Relaxed structures: amorphous Fe78B13Mo9

A learned potential made each cell by melting and quenching, and DFT then relaxed it at 0 K.

A cell of the glass, with its volume free (B12Fe76Mo9), relaxed in r2SCAN:
97
Lattice="10.3758 0 0 0 10.3758 0 0 0 10.3758" pbc="T T T"
Mo 1.957 1.248 0.082
Fe 1.706 3.856 0.096
Fe 9.846 5.535 0.139
B 6.605 7.81 0.097
Fe 2.313 9.055 0.185
B 5.503 4.678 0.287
Fe 4.809 8.927 0.299
Fe 4.379 2.725 0.443
Fe 8.409 1.395 0.61
Fe 7.306 5.865 0.803
Fe 2 6.409 0.799
Fe 4.804 6.576 0.982
Fe 8.571 7.925 1.014
Fe 10.154 9.845 1.01
Fe 7.066 9.867 1.001
Fe 4.068 0.462 1.503
Fe 6.285 1.82 1.751
Fe 0.169 1.753 1.89
Fe 3.63 4.515 1.907
B 1.373 8.095 2.012
Fe 8.715 3.911 2.057
Mo 0.884 4.339 2.215
Fe 6.306 7.897 2.222
Fe 2.505 2.247 2.314
Fe 6.112 4.187 2.287
Fe 10.148 6.669 2.287
Fe 3.489 8.487 2.406
Fe 1.698 10.161 2.55
B 10.366 8.752 2.824
Mo 8.197 1.085 3.111
Fe 2.446 6.341 3.111
Fe 8.289 8.818 3.143
Fe 7.763 6.046 3.285
Fe 4.885 6.304 3.339
B 3.474 0.302 3.45
Fe 4.558 2.292 3.484
Mo 5.709 10.007 3.489
Fe 10.295 2.758 4.144
Fe 2.698 4.067 4.109
Fe 7.86 3.487 4.241
Mo 10.194 0.048 4.314
Fe 10.034 5.211 4.275
Mo 1.126 7.845 4.525
Fe 5.719 4.383 4.643
Fe 2.045 1.66 4.657
Fe 6.355 7.485 4.887
Fe 3.768 8.455 4.904
Fe 6.241 1.545 5.092
B 1.712 5.742 5.077
Fe 7.701 9.81 5.149
Fe 9.096 7.65 5.172
Fe 3.908 0.503 5.425
Fe 3.824 5.882 5.376
Fe 8.556 1.588 5.718
Fe 7.902 5.516 5.694
Mo 4.143 3.084 6.136
Fe 1.664 9.742 6.114
Fe 9.393 3.696 6.241
Fe 1.682 3.956 6.245
Fe 5.665 9.586 6.216
Fe 0.163 5.856 6.492
Fe 0.455 1.744 6.603
Fe 5.923 5.254 6.846
Fe 2.356 7.24 6.757
Fe 9.447 10.022 6.789
Fe 6.988 2.998 6.853
Fe 4.951 7.426 7.025
Fe 7.584 8.269 7.028
B 7.337 0.371 7.236
B 8.781 6.61 7.222
Fe 2.561 1.231 7.394
Fe 5.204 1.195 7.39
Fe 10.354 8.026 7.505
Fe 3.7 5.307 7.622
Fe 3.58 9.387 7.669
Fe 8.977 1.82 8.277
Fe 0.32 4.026 8.282
Mo 8.156 4.727 8.381
B 9.897 6.168 8.516
B 1.806 8.332 8.478
Fe 2.841 3.197 8.568
Fe 0.792 10.168 8.615
Fe 5.329 3.598 8.7
Fe 1.603 5.994 8.733
Fe 6.092 9.12 8.691
B 0.767 2.04 8.786
Fe 5.864 6.258 9.077
Fe 8.175 7.276 9.142
Fe 3.604 7.432 9.144
Fe 8.653 9.751 9.162
Mo 6.64 1.296 9.305
Fe 4.152 0.671 9.458
Fe 3.668 5.069 9.914
Fe 0.233 7.837 9.942
B 10.122 1.064 9.958
Fe 9.789 3.146 10.322
Fe 7.194 3.541 10.359

A cell of the glass, with its volume free (B14Fe80Mo9), relaxed in r2SCAN:
103
Lattice="10.5647 0 0 0 10.5647 0 0 0 10.5647" pbc="T T T"
Fe 2.988 7.436 0.041
Fe 6.498 0.912 0.064
B 8.757 5.031 0.184
B 7.152 9.337 0.268
Fe 4.135 1.198 0.353
Fe 1.645 1.691 0.498
Fe 0.497 4.111 0.956
Fe 3.092 3.568 1.134
Fe 5.182 7.288 1.13
Fe 0.132 10.243 1.069
Fe 9.726 1.853 1.214
Fe 5.839 3.281 1.163
Fe 0.956 7.946 1.337
Fe 3.466 9.696 1.426
Fe 6.881 5.413 1.537
Fe 9.473 6.375 1.638
B 7.548 2.057 1.672
Fe 8.205 10.481 1.762
Fe 2.132 5.839 1.874
Fe 5.714 9.543 1.907
Mo 7.571 7.911 2.095
Fe 8.667 3.944 2.164
B 1.067 1.029 2.347
Fe 3.036 1.48 2.547
Fe 5.842 1.211 2.684
B 4.499 3.035 2.673
Fe 4.719 5.226 2.696
Fe 3.391 7.74 2.759
Fe 1.657 9.618 2.922
Fe 0.51 2.86 3.138
Fe 9.764 8.56 3.11
Fe 0.145 5.269 3.273
Fe 10.123 0.319 3.401
Fe 2.736 4.039 3.491
Fe 8.39 1.809 3.563
Fe 6.468 3.394 3.799
Fe 7.391 5.741 3.939
B 5.821 9.887 3.916
Fe 3.948 10.3 3.875
Fe 1.093 7.348 3.991
Mo 5.635 7.663 4.104
Fe 7.748 9.835 4.128
B 8.028 7.705 4.314
Fe 4.136 2.292 4.521
Fe 9.017 4.045 4.535
Fe 1.757 0.798 4.616
Fe 3.082 6.19 4.594
B 0.639 9.478 4.73
B 1.82 2.844 5.01
Fe 6.031 0.945 5.156
Fe 10.415 2.146 5.325
Fe 5.106 5.089 5.268
Mo 2.768 8.796 5.303
Mo 0.937 4.844 5.58
Fe 9.535 10.451 5.6
Fe 7.978 2.241 5.813
Fe 8.877 6.229 5.864
Fe 5.415 9.334 6.011
Fe 10.404 8.099 6.091
Fe 3.229 3.601 6.239
Fe 7.882 8.563 6.188
Fe 3.542 0.728 6.308
Fe 7.213 4.525 6.37
Fe 5.544 2.738 6.57
B 3.093 5.483 6.624
Fe 1.825 7.038 6.695
Fe 4.413 7.143 6.668
Fe 9.658 3.837 6.924
Fe 1.147 10.306 6.857
Fe 7.525 0.267 7.065
Fe 1.462 2.283 7.222
B 10.452 6.15 7.397
Fe 6.727 6.735 7.371
Fe 9.684 1.486 7.545
B 3.814 2.368 7.752
Fe 4.782 4.738 7.838
B 5.395 8.683 7.942
Fe 9.506 9.681 7.94
Fe 3.334 8.982 7.975
Mo 5.323 0.557 8.141
Fe 1.197 4.684 8.127
Fe 9.012 7.455 8.153
Mo 7.49 2.588 8.28
Fe 8.721 5.111 8.557
Fe 2.936 6.177 8.638
Mo 0.905 8.198 8.673
Fe 2.898 0.796 8.792
Fe 7.21 9.127 8.755
Fe 5.104 7.075 9.179
Fe 0.464 0.561 9.281
Fe 5.068 2.872 9.42
Fe 10.225 3.038 9.395
Fe 2.613 3.245 9.357
Fe 6.519 4.931 9.594
Fe 8.659 0.586 9.8
Mo 0.156 6.176 9.966
Fe 4.994 9.371 10.048
Mo 7.65 7.005 10.174
Fe 2.09 9.675 10.2
B 2.156 5.141 10.347
Fe 7.939 3.189 10.527
Fe 9.381 8.761 10.502
Fe 4.325 5.183 10.56

A cell of the glass, with its volume free (B12Fe76Mo9), relaxed in r2SCAN:
97
Lattice="10.3783 0 0 0 10.3783 0 0 0 10.3783" pbc="T T T"
Fe 9.326 0.953 0.072
Fe 5.386 3.68 0.053
Fe 1.528 5.239 0.065
Fe 0.494 9.378 0.082
Fe 8.446 3.314 0.409
Fe 6.288 7.798 0.468
Mo 4.04 5.926 0.613
Fe 6.8 5.255 0.954
B 7.483 1.036 1.072
Fe 1.12 1.309 1.074
Fe 9.622 5.658 1.132
Fe 1.783 7.457 1.13
Fe 2.906 3.442 1.308
Fe 3.946 8.267 1.637
Mo 5.516 10.206 1.611
Fe 0.274 3.451 1.653
Fe 8.179 9.514 1.786
Fe 6.142 2.363 1.918
Fe 3.402 1.115 1.986
B 5.587 6.591 2.121
Fe 7.825 7.07 2.108
Fe 10.046 8.052 2.106
Fe 9.132 1.561 2.391
Fe 5.088 4.404 2.529
Mo 1.557 9.832 2.501
Fe 8.126 4.017 2.713
Fe 1.41 5.573 2.662
B 1.778 3.534 3.133
B 3.148 4.613 3.225
Fe 5.987 8.312 3.258
Fe 3.887 6.564 3.44
Fe 7.328 0.098 3.699
Fe 9.536 6.233 3.717
Fe 1.595 7.703 3.689
Fe 3.618 2.668 3.753
Fe 0.998 1.731 3.852
Fe 10.271 3.95 3.935
Fe 3.759 9.106 3.944
Fe 5.047 0.752 3.954
Mo 6.604 5.731 4.009
Fe 9.749 9.876 4.044
B 2.925 0.706 4.203
Fe 6.373 2.853 4.307
Fe 8.694 1.832 4.706
B 0.993 6.133 4.869
Mo 7.958 7.847 4.929
Fe 4.37 4.662 4.981
Fe 8.18 4.25 5.099
Fe 1.98 4.371 5.207
Fe 1.561 9.795 5.16
B 6.592 0.962 5.446
Fe 5.872 9.302 5.545
Fe 0.117 7.907 5.596
Fe 2.791 7.39 5.741
Fe 5.404 6.904 5.774
Fe 2.156 1.914 5.963
Fe 4.788 2.059 5.992
Fe 9.894 5.517 6.146
Fe 8.138 10.026 6.094
Fe 10.151 3.052 6.206
Fe 3.695 10.147 6.188
Fe 10.305 0.641 6.417
Fe 6.153 4.387 6.481
Fe 7.509 2.214 6.841
B 3.457 3.432 6.89
Fe 7.631 6.156 6.959
B 1.951 0.23 7.111
B 8.458 4.118 7.101
Fe 3.668 5.496 7.196
Fe 1.319 6.377 7.431
Fe 4.412 8.22 7.359
Fe 1.502 3.818 7.577
Mo 5.869 0.379 7.703
Fe 9.278 7.79 7.654
Fe 1.027 8.907 7.859
Fe 6.87 8.292 8.022
Fe 3.277 1.553 8.134
Fe 5.232 3.004 8.139
B 3.081 9.718 8.248
Fe 8.817 10.338 8.335
Fe 9.333 2.452 8.399
Mo 9.8 5.005 8.65
Fe 0.989 0.887 8.83
Fe 7.264 4.21 8.769
Mo 5.445 6.08 8.775
Fe 3.287 3.965 9.184
Mo 2.856 7.481 9.183
Fe 7.096 1.902 9.402
Fe 7.968 6.366 9.559
Fe 4.783 9.062 9.562
Fe 0.207 7.142 9.663
Fe 0.86 3.061 9.802
Fe 6.931 10.06 9.944
Fe 4.731 1.397 10.113
Fe 8.682 8.49 10.105
B 2.681 1.901 10.17
Fe 2.789 10.098 10.358

A cell of the glass, with its volume free (B14Fe80Mo9), relaxed in r2SCAN:
103
Lattice="10.5499 0 0 0 10.5499 0 0 0 10.5499" pbc="T T T"
Fe 2.265 7.273 0.012
Fe 9.758 6.345 0.098
Fe 10.072 10.199 0.154
Fe 4.002 3.448 0.252
B 1.181 1.129 0.44
Fe 9.835 2.075 0.364
B 4.164 5.624 0.52
Fe 4.264 9.444 0.469
Fe 1.853 9.676 0.735
Fe 8.351 4.271 0.781
Fe 1.606 4.867 0.845
Fe 10.513 8.21 1.254
Fe 8.104 8.653 1.313
Mo 5.236 7.307 1.486
Fe 5.99 4.444 1.626
Fe 7.402 2.119 1.704
Fe 2.246 2.496 1.663
B 3.172 6.461 1.656
Fe 6.224 10.052 1.676
Fe 4.9 1.881 1.79
B 3.178 8.272 2.046
Fe 7.678 6.495 2.131
Fe 0.662 0.652 2.398
Fe 8.704 0.215 2.515
Fe 10.007 2.943 2.524
Fe 3.756 4.665 2.484
Mo 9.932 5.477 2.5
Fe 1.363 6.815 2.481
Fe 3.286 0.252 2.617
Fe 7.788 4.266 3.165
B 6.147 2.755 3.266
Fe 1.481 9.001 3.302
Fe 9.416 8.396 3.429
B 2 1.755 3.645
Fe 1.612 4.182 3.558
Fe 7.021 8.697 3.598
Fe 6.176 0.63 3.654
Fe 3.306 6.767 3.705
Fe 3.976 2.721 3.799
Fe 5.738 6.372 3.861
Mo 4.465 8.954 3.914
B 10.266 10.244 3.868
Fe 8.137 2.227 4.062
Fe 8.168 6.185 4.473
Fe 10.511 1.635 4.612
Fe 5.92 4.165 4.697
Fe 0.025 6.689 4.666
Fe 9.953 4.085 4.773
Fe 1.86 0.044 5.063
Fe 4.078 0.796 5.073
Fe 8.365 0.044 5.154
Fe 3.666 4.939 5.187
B 6.17 7.855 5.329
B 7.867 4.216 5.41
Fe 2.09 2.738 5.456
Fe 2.08 7.907 5.462
Fe 10.445 9.231 5.532
Fe 6.381 1.886 5.62
Fe 6.096 9.877 5.948
Fe 1.359 5.286 6.018
Mo 8.365 8.064 5.96
Fe 4.346 7.189 6.068
Fe 6.595 5.962 6.247
Fe 8.74 2.503 6.336
Fe 4.428 2.984 6.373
Fe 9.237 5.269 6.744
Fe 3.73 9.422 6.663
Fe 10.189 0.74 6.97
B 5.011 0.981 6.975
Fe 0.142 7.315 7.03
Fe 0.437 3.074 7.073
Fe 1.337 9.425 7.307
Mo 2.719 1.165 7.46
Mo 6.85 3.741 7.5
Fe 2.613 3.926 7.553
Fe 4.705 5.263 7.56
Fe 6.348 8.067 7.571
Fe 2.525 7.034 7.807
Mo 7.252 0.857 7.921
Fe 9.187 9.481 8.211
B 6.646 6.079 8.352
Fe 8.709 7.134 8.383
Fe 4.951 10.208 8.542
Fe 4.686 2.469 8.681
Fe 9.293 2.805 8.71
Mo 0.547 5.388 8.725
Fe 0.89 0.608 9.046
B 9.332 0.817 9.011
Fe 8.406 4.906 9.114
Fe 2.814 9.294 9.069
Mo 4.716 7.348 9.307
Fe 0.473 8.249 9.305
Fe 3.085 5.167 9.392
Fe 1.497 2.955 9.706
Fe 5.714 4.902 9.804
Fe 6.664 9.084 9.891
Fe 6.961 2.854 9.967
B 8.997 8.358 10.065
Fe 3.171 1.012 10.229
Fe 5.642 0.909 10.349
B 10.227 4.153 10.339
Fe 7.293 6.773 10.286
Fe 7.928 0.423 10.518
